Relaxed structures: Fm-3m Ag(111) on Cmc21 Rb2S3(010)

15 cells of Ag(111) on 2 of Rb2S3(010), with [13-4] along [10-1]; the film is strained by +3.4% and +1.8% in the plane and −1.9% along its normal. The learned potential PET-MAD placed the film on the substrate, for up to three pairs of terminations. DFT then relaxed up to 6 Å on each side of the interface, with the rest of the substrate held and the rest of the film rigid, and the same atoms of each slab alone.

The interface (Ag75Rb32S48), relaxed in r2SCAN+rVV10:
155
Lattice="7.4633 7.6384 0 -7.4633 7.6384 0 0 0 44.8" pbc="T T F"
S 0.025 2.204 6.812
S 0.026 9.842 6.812
S -1.701 8.818 7.348
S 5.762 8.818 7.348
S -5.749 8.766 7.373
S 1.715 8.766 7.373
Rb -0.013 5.984 7.655
Rb -0.013 13.622 7.655
Rb -3.751 11.184 8.299
Rb 3.713 11.184 8.299
Rb -3.722 7.635 9.759
Rb 3.741 7.635 9.759
Rb 0.004 2.088 10.017
Rb 0.004 9.726 10.017
S -1.687 5.039 10.491
S 1.682 5.052 10.492
S -1.687 12.677 10.491
S 1.682 12.69 10.492
S -0.008 6.196 10.947
S -0.008 13.835 10.947
S -3.732 10.056 11.963
S 3.732 10.056 11.963
S -5.401 8.891 12.416
S -2.062 8.891 12.416
S 2.062 8.891 12.416
S 5.401 8.891 12.416
Rb -3.732 5.951 13.013
Rb 3.732 5.951 13.013
Rb 0 3.839 13.356
Rb 0 11.478 13.356
Rb 0 0.02 14.839
Rb 0 7.658 14.839
Rb -3.732 9.77 15.182
Rb 3.732 9.77 15.182
S -2.062 5.072 15.778
S 2.062 5.072 15.778
S -2.062 12.71 15.778
S 2.062 12.71 15.778
S -3.732 6.236 16.231
S 3.732 6.236 16.231
S 0 2.417 17.147
S 0 10.056 17.147
S -5.793 8.891 17.601
S -1.67 8.891 17.601
S 1.67 8.891 17.601
S 5.793 8.891 17.601
Rb 0 5.951 18.197
Rb 0 13.589 18.197
Rb -3.732 3.839 18.54
Rb 3.732 3.839 18.54
Rb -3.732 7.658 20.023
Rb 3.732 7.658 20.023
Rb 0 2.132 20.366
Rb 0 9.77 20.366
S -1.67 5.072 20.962
S 1.67 5.072 20.962
S -1.67 12.71 20.962
S 1.67 12.71 20.962
S 0 6.25 21.411
S 0 13.887 21.413
S -3.724 10.027 22.413
S 3.726 10.027 22.413
S -5.394 8.847 22.868
S 5.396 8.847 22.869
S -2.021 8.902 22.88
S 2.023 8.902 22.88
Rb -3.716 5.913 23.312
Rb 3.718 5.912 23.311
Rb 0.002 3.808 23.591
Rb 0.002 11.56 23.77
Rb 0.002 7.632 25.422
Rb 0.001 0.073 25.486
Rb -3.672 9.848 25.692
Rb 3.674 9.849 25.692
S -1.853 4.943 26.072
S 1.858 4.944 26.073
S -3.399 6.297 26.371
S 3.405 6.297 26.37
S -2.196 12.914 26.37
S 2.201 12.915 26.371
Ag -1.486 4.191 28.673
Ag 1.497 4.191 28.674
Ag 0.006 1.666 28.774
Ag -5.995 6.785 28.767
Ag 0.006 6.796 28.842
Ag 6.006 6.785 28.767
Ag -1.437 9.303 28.771
Ag 1.448 9.303 28.771
Ag -2.924 11.765 28.783
Ag 0.006 11.81 28.771
Ag 2.936 11.764 28.784
Ag -2.957 6.882 28.853
Ag 2.968 6.882 28.854
Ag -4.52 9.317 28.87
Ag 4.532 9.317 28.869
Ag -2.978 5.049 31.003
Ag 0.006 5.046 31.013
Ag 2.99 5.048 31.003
Ag -1.469 2.558 31.069
Ag 1.481 2.558 31.069
Ag -4.496 7.587 31.087
Ag -1.492 7.61 31.097
Ag 1.503 7.61 31.097
Ag 4.507 7.587 31.087
Ag -2.965 10.153 31.07
Ag 0.006 10.166 31.085
Ag 2.977 10.153 31.07
Ag -1.483 12.705 31.051
Ag 1.495 12.705 31.051
Ag 0.006 15.249 31.062
Ag -2.979 3.362 33.339
Ag 0.006 3.362 33.339
Ag 2.991 3.361 33.339
Ag -4.472 5.908 33.339
Ag -1.487 5.908 33.339
Ag 1.498 5.908 33.339
Ag 4.484 5.908 33.339
Ag -5.965 8.454 33.339
Ag -2.979 8.454 33.339
Ag 0.006 8.454 33.339
Ag 2.991 8.454 33.339
Ag 5.976 8.454 33.339
Ag -1.487 11 33.339
Ag 1.498 11 33.339
Ag 0.006 13.546 33.339
Ag 0.007 1.659 35.649
Ag -1.486 4.205 35.649
Ag 1.5 4.205 35.649
Ag -5.964 6.751 35.649
Ag -2.978 6.751 35.649
Ag 0.007 6.751 35.649
Ag 2.992 6.751 35.649
Ag 5.977 6.751 35.649
Ag -4.471 9.297 35.649
Ag -1.486 9.297 35.649
Ag 1.499 9.297 35.649
Ag 4.485 9.297 35.649
Ag -2.979 11.843 35.649
Ag 0.007 11.843 35.649
Ag 2.992 11.843 35.649
Ag -1.486 2.511 37.96
Ag 1.5 2.511 37.96
Ag -2.978 5.058 37.96
Ag 0.007 5.058 37.96
Ag 2.992 5.058 37.96
Ag -4.471 7.604 37.96
Ag -1.486 7.604 37.96
Ag 1.5 7.604 37.96
Ag 4.485 7.604 37.96
Ag -2.978 10.15 37.96
Ag 0.007 10.15 37.96
Ag 2.992 10.15 37.96
Ag -1.486 12.696 37.96
Ag 1.5 12.696 37.96
Ag 0.007 15.242 37.96

The strained slab of Fm-3m Ag(111) alone (Ag75), relaxed in r2SCAN+rVV10:
75
Lattice="7.4633 7.6384 0 -7.4633 7.6384 0 0 0 22.4" pbc="T T F"
Ag 0.005 1.673 6.637
Ag -1.488 4.219 6.637
Ag 1.498 4.219 6.637
Ag -5.966 6.764 6.636
Ag -2.98 6.765 6.636
Ag 0.005 6.765 6.636
Ag 2.991 6.765 6.636
Ag 5.976 6.765 6.636
Ag -4.474 9.311 6.636
Ag -1.487 9.311 6.636
Ag 1.498 9.311 6.636
Ag 4.484 9.311 6.636
Ag -2.98 11.857 6.637
Ag 0.005 11.857 6.637
Ag 2.991 11.857 6.637
Ag -1.487 2.506 8.912
Ag 1.498 2.506 8.912
Ag -2.98 5.052 8.912
Ag 0.006 5.052 8.912
Ag 2.991 5.052 8.912
Ag -4.472 7.598 8.912
Ag -1.487 7.598 8.912
Ag 1.498 7.598 8.912
Ag 4.484 7.598 8.912
Ag -2.98 10.144 8.912
Ag 0.006 10.144 8.912
Ag 2.991 10.144 8.912
Ag -1.487 12.691 8.913
Ag 1.498 12.69 8.912
Ag 0.006 15.237 8.912
Ag -2.98 3.343 11.189
Ag 0.006 3.343 11.189
Ag 2.991 3.343 11.189
Ag -4.472 5.889 11.189
Ag -1.487 5.889 11.189
Ag 1.498 5.889 11.189
Ag 4.484 5.889 11.189
Ag -5.965 8.435 11.189
Ag -2.98 8.435 11.189
Ag 0.006 8.435 11.189
Ag 2.991 8.435 11.189
Ag 5.976 8.435 11.189
Ag -1.487 10.981 11.189
Ag 1.498 10.981 11.189
Ag 0.006 13.528 11.189
Ag 0.007 1.64 13.499
Ag -1.486 4.186 13.499
Ag 1.499 4.186 13.499
Ag -5.964 6.733 13.499
Ag -2.979 6.733 13.499
Ag 0.007 6.733 13.499
Ag 2.992 6.733 13.499
Ag 5.977 6.732 13.499
Ag -4.471 9.279 13.499
Ag -1.486 9.279 13.499
Ag 1.499 9.279 13.499
Ag 4.485 9.279 13.499
Ag -2.979 11.825 13.499
Ag 0.007 11.825 13.499
Ag 2.992 11.825 13.499
Ag -1.486 2.493 15.81
Ag 1.5 2.493 15.81
Ag -2.978 5.039 15.81
Ag 0.007 5.039 15.81
Ag 2.992 5.039 15.81
Ag -4.471 7.585 15.81
Ag -1.486 7.585 15.81
Ag 1.5 7.585 15.81
Ag 4.485 7.585 15.81
Ag -2.978 10.131 15.81
Ag 0.007 10.131 15.81
Ag 2.992 10.131 15.81
Ag -1.486 12.677 15.81
Ag 1.5 12.677 15.81
Ag 0.007 15.224 15.81

The interface (Ag75Rb32S48), relaxed in r2SCAN+rVV10:
155
Lattice="7.4633 7.6384 0 -7.4633 7.6384 0 0 0 44.8" pbc="T T F"
Rb -0.008 7.507 6.977
Rb -0.008 15.145 6.977
Rb -3.736 9.939 7.159
Rb 3.727 9.939 7.159
S -2.056 5.086 7.707
S 2.06 5.098 7.699
S -2.056 12.724 7.707
S 2.06 12.736 7.699
S -3.727 6.262 8.132
S 3.736 6.262 8.132
S -0.003 2.425 9.081
S -0.003 10.064 9.081
S -5.78 8.902 9.528
S -1.691 8.905 9.526
S 1.684 8.902 9.528
S 5.772 8.905 9.526
Rb 0.003 5.9 10.186
Rb 0.003 13.539 10.186
Rb -3.735 3.905 10.494
Rb 3.728 3.905 10.494
Rb -3.732 7.658 11.988
Rb 3.732 7.658 11.988
Rb 0 2.132 12.331
Rb 0 9.77 12.331
S -1.67 5.072 12.927
S 1.67 5.072 12.927
S -1.67 12.71 12.927
S 1.67 12.71 12.927
S 0 6.236 13.38
S 0 13.875 13.38
S -3.732 10.056 14.296
S 3.732 10.056 14.296
S -5.401 8.891 14.75
S -2.062 8.891 14.75
S 2.062 8.891 14.75
S 5.401 8.891 14.75
Rb -3.732 5.951 15.346
Rb 3.732 5.951 15.346
Rb 0 3.839 15.689
Rb 0 11.478 15.689
Rb 0 0.02 17.172
Rb 0 7.658 17.172
Rb -3.732 9.77 17.515
Rb 3.732 9.77 17.515
S -2.062 5.072 18.111
S 2.062 5.072 18.111
S -2.062 12.71 18.111
S 2.062 12.71 18.111
S -3.732 6.236 18.565
S 3.732 6.236 18.565
S 0 2.417 19.481
S 0 10.056 19.481
S -5.793 8.891 19.934
S -1.67 8.891 19.934
S 1.67 8.891 19.934
S 5.793 8.891 19.934
Rb 0 5.951 20.53
Rb 0 13.589 20.53
Rb -3.732 3.839 20.873
Rb 3.732 3.839 20.873
Rb 3.731 7.571 22.049
Rb -3.735 7.679 22.793
Rb -0.049 1.931 22.858
Rb 0.046 9.568 22.858
S -1.601 4.997 23.194
S 1.767 5.122 23.154
S 1.6 12.633 23.2
S -1.767 12.759 23.153
S 0.042 6.178 23.714
S -0.043 13.818 23.711
S 3.717 9.673 24.786
Rb 3.737 6.359 25.622
S -3.747 9.556 25.575
Rb -3.723 5.24 25.692
Rb 0.419 3.797 25.801
S -5.437 8.355 25.77
S -2.046 8.372 25.785
Rb -0.41 11.442 25.801
S 2.025 9.218 25.953
S 5.416 9.242 25.95
Ag -5.282 7.6 28.445
Ag -2.234 7.6 28.449
Ag -2.248 2.511 28.48
Ag 2.196 10.148 28.48
Ag -3.76 10.241 28.537
Ag 0.725 7.546 28.588
Ag 6.684 7.546 28.587
Ag 0.724 2.488 28.735
Ag -0.786 5.07 28.693
Ag 2.21 5.062 28.666
Ag 3.703 7.589 28.697
Ag -0.78 10.126 28.732
Ag -2.262 12.699 28.666
Ag 0.732 12.71 28.696
Ag -3.761 5.061 28.782
Ag -3.759 8.434 30.771
Ag 0.736 0.761 30.887
Ag -0.82 3.337 30.903
Ag 2.235 3.331 30.917
Ag -5.257 5.944 30.919
Ag -2.26 5.944 30.917
Ag 0.731 5.891 30.926
Ag 3.705 5.9 30.936
Ag -0.79 8.401 30.887
Ag 2.183 8.452 30.876
Ag 5.225 8.452 30.875
Ag 3.704 10.911 30.865
Ag -2.29 10.969 30.916
Ag 0.765 10.974 30.902
Ag -0.787 13.53 30.926
Ag -0.774 1.639 33.174
Ag -2.266 4.185 33.174
Ag 0.719 4.185 33.174
Ag 3.704 4.185 33.174
Ag -3.759 6.731 33.174
Ag -0.774 6.731 33.174
Ag 2.211 6.731 33.174
Ag 5.197 6.731 33.174
Ag -5.252 9.277 33.174
Ag -2.266 9.277 33.174
Ag 0.719 9.277 33.174
Ag 3.704 9.277 33.174
Ag -0.774 11.823 33.174
Ag 2.211 11.823 33.174
Ag 0.719 14.37 33.174
Ag -2.265 2.482 35.484
Ag 0.72 2.482 35.484
Ag -3.758 5.028 35.484
Ag -0.773 5.028 35.484
Ag 2.212 5.028 35.484
Ag -5.251 7.575 35.484
Ag -2.265 7.575 35.484
Ag 0.72 7.575 35.484
Ag 3.705 7.575 35.484
Ag 6.69 7.574 35.484
Ag -3.758 10.121 35.484
Ag -0.773 10.121 35.484
Ag 2.212 10.121 35.484
Ag -2.265 12.667 35.484
Ag 0.72 12.667 35.484
Ag 0.72 0.789 37.795
Ag -0.773 3.335 37.795
Ag 2.213 3.335 37.795
Ag -5.25 5.881 37.795
Ag -2.265 5.881 37.795
Ag 0.72 5.881 37.795
Ag 3.705 5.881 37.795
Ag -3.758 8.427 37.795
Ag -0.773 8.427 37.795
Ag 2.213 8.427 37.795
Ag 5.198 8.427 37.795
Ag -2.265 10.973 37.795
Ag 0.72 10.973 37.795
Ag 3.705 10.973 37.795
Ag -0.773 13.52 37.795
